Relaxed structures: P6/mmm YbSi2(11-20) on P63/mmc Ta2AlC(0001)

2 cells of YbSi2(11-20) on 7 of Ta2AlC(0001), with [1-10-1] along [5-4-10]; the film is strained by +1.6% and −3.2% in the plane and +0.1% along its normal. The learned potential PET-MAD placed the film on the substrate, for up to three pairs of terminations. DFT then relaxed up to 6 Å on each side of the interface, with the rest of the substrate held and the rest of the film rigid, and the same atoms of each slab alone.

The interface (14 Al, 14 C, 24 Si, 28 Ta and 12 Yb atoms), relaxed in r2SCAN+rVV10:
92
Lattice="-1.5339 7.9705 0 -6.1357 -5.3137 0 0 0 38.4" pbc="T T F"
Al -6.135 -3.548 7.132
Al -4.601 -0.891 7.132
Al -1.534 -0.891 7.132
Al -6.135 1.766 7.132
Al -3.067 1.766 7.132
Al -4.601 4.423 7.132
Al -1.534 4.423 7.132
Ta -6.137 -1.77 9.357
Ta -3.069 -1.77 9.357
Ta -4.603 0.887 9.357
Ta -1.535 0.887 9.357
Ta -6.137 3.543 9.357
Ta -3.069 3.543 9.357
Ta -1.535 6.2 9.357
C -4.601 -2.657 10.609
C -6.135 0 10.609
C -3.067 0 10.609
C 0.001 0 10.609
C -4.601 2.657 10.609
C -1.533 2.657 10.609
C -3.067 5.314 10.609
Ta -6.136 -3.542 11.877
Ta -4.602 -0.886 11.877
Ta -1.534 -0.886 11.877
Ta -6.136 1.771 11.877
Ta -3.068 1.771 11.877
Ta -4.602 4.428 11.877
Ta -1.534 4.428 11.877
Al -6.136 -1.771 14.096
Al -3.068 -1.771 14.096
Al -4.602 0.886 14.096
Al -1.534 0.886 14.096
Al -6.136 3.542 14.096
Al -3.068 3.542 14.096
Al -1.534 6.199 14.096
Ta -6.145 -3.549 16.344
Ta -4.61 -0.9 16.311
Ta -1.52 -0.889 16.343
Ta -3.047 1.743 16.314
Ta -6.145 1.754 16.318
Ta -4.587 4.417 16.306
Ta -1.528 4.417 16.332
C -4.602 2.638 17.541
C -4.624 -2.652 17.552
C -6.138 -0.005 17.587
C -3.039 -0.015 17.593
C -7.647 2.649 17.599
C -1.537 2.656 17.613
C -3.058 5.32 17.587
Ta -3.109 -1.81 18.813
Ta -4.547 0.907 18.759
Ta -3.084 3.534 18.789
Ta -6.11 3.564 18.799
Ta -6.149 -1.719 18.9
Ta -1.488 0.877 18.889
Ta -1.536 6.192 18.878
Si -3.149 1.756 20.824
Si -1.917 4.435 20.842
Si -4.595 -2.435 20.94
Si -5.783 -4.666 20.989
Yb -1.984 -0.927 21.479
Yb -5.761 0.505 21.481
Yb -0.798 2.455 23.039
Yb -4.643 3.764 23.009
Si -4.29 -1.33 23.115
Si -3.47 0.958 23.075
Si -7.325 2.221 23.11
Si -1.98 5.256 23.075
Si -5.403 -4.635 25.081
Si -4.61 -2.453 25.081
Yb -1.954 -0.883 25.07
Yb -5.78 0.435 25.076
Si -3.074 1.998 25.089
Si -2.324 4.192 25.086
Si -4.246 -1.339 27.06
Si -3.478 0.889 27.062
Si -7.313 2.218 27.062
Yb -0.795 2.436 27.052
Yb -4.63 3.764 27.052
Si -1.945 5.303 27.06
Si -5.403 -4.658 29.106
Si -4.628 -2.421 29.107
Yb -1.944 -0.884 29.094
Yb -5.779 0.444 29.094
Si -3.102 1.984 29.106
Si -2.328 4.221 29.107
Si -4.25 -1.333 31.148
Si -3.472 0.9 31.146
Si -7.307 2.228 31.146
Si -1.949 5.309 31.148
Yb -0.792 2.44 31.173
Yb -4.627 3.768 31.173

The strained slab of P6/mmm YbSi2(11-20) alone (24 Si and 12 Yb atoms), relaxed in r2SCAN+rVV10:
36
Lattice="-1.5339 7.9705 0 -6.1357 -5.3137 0 0 0 24" pbc="T T F"
Si -4.581 -2.526 6.964
Si -3.066 1.846 6.965
Si -6.901 3.174 6.965
Si -2.28 4.116 6.964
Yb -1.906 -1.005 7.132
Yb -5.741 0.323 7.132
Si -4.214 -1.468 9.016
Si -3.433 0.786 9.016
Si -7.268 2.114 9.016
Yb -0.756 2.315 9.016
Yb -4.591 3.644 9.016
Si -1.913 5.174 9.016
Si -4.594 -2.559 11.027
Yb -1.907 -1.007 11.025
Yb -5.742 0.321 11.025
Si -3.057 1.874 11.03
Si -6.891 3.202 11.03
Si -2.293 4.083 11.027
Si -4.208 -1.459 13.003
Si -3.439 0.77 13.005
Si -7.274 2.098 13.005
Yb -0.757 2.316 12.994
Yb -4.592 3.644 12.994
Si -1.907 5.183 13.003
Si -4.59 -2.541 15.05
Yb -1.905 -1.004 15.037
Yb -5.74 0.324 15.037
Si -3.064 1.864 15.049
Si -6.898 3.192 15.049
Si -2.289 4.101 15.05
Si -4.211 -1.453 17.091
Si -3.434 0.78 17.089
Si -7.269 2.108 17.089
Yb -0.754 2.32 17.116
Yb -4.589 3.648 17.116
Si -1.91 5.189 17.091
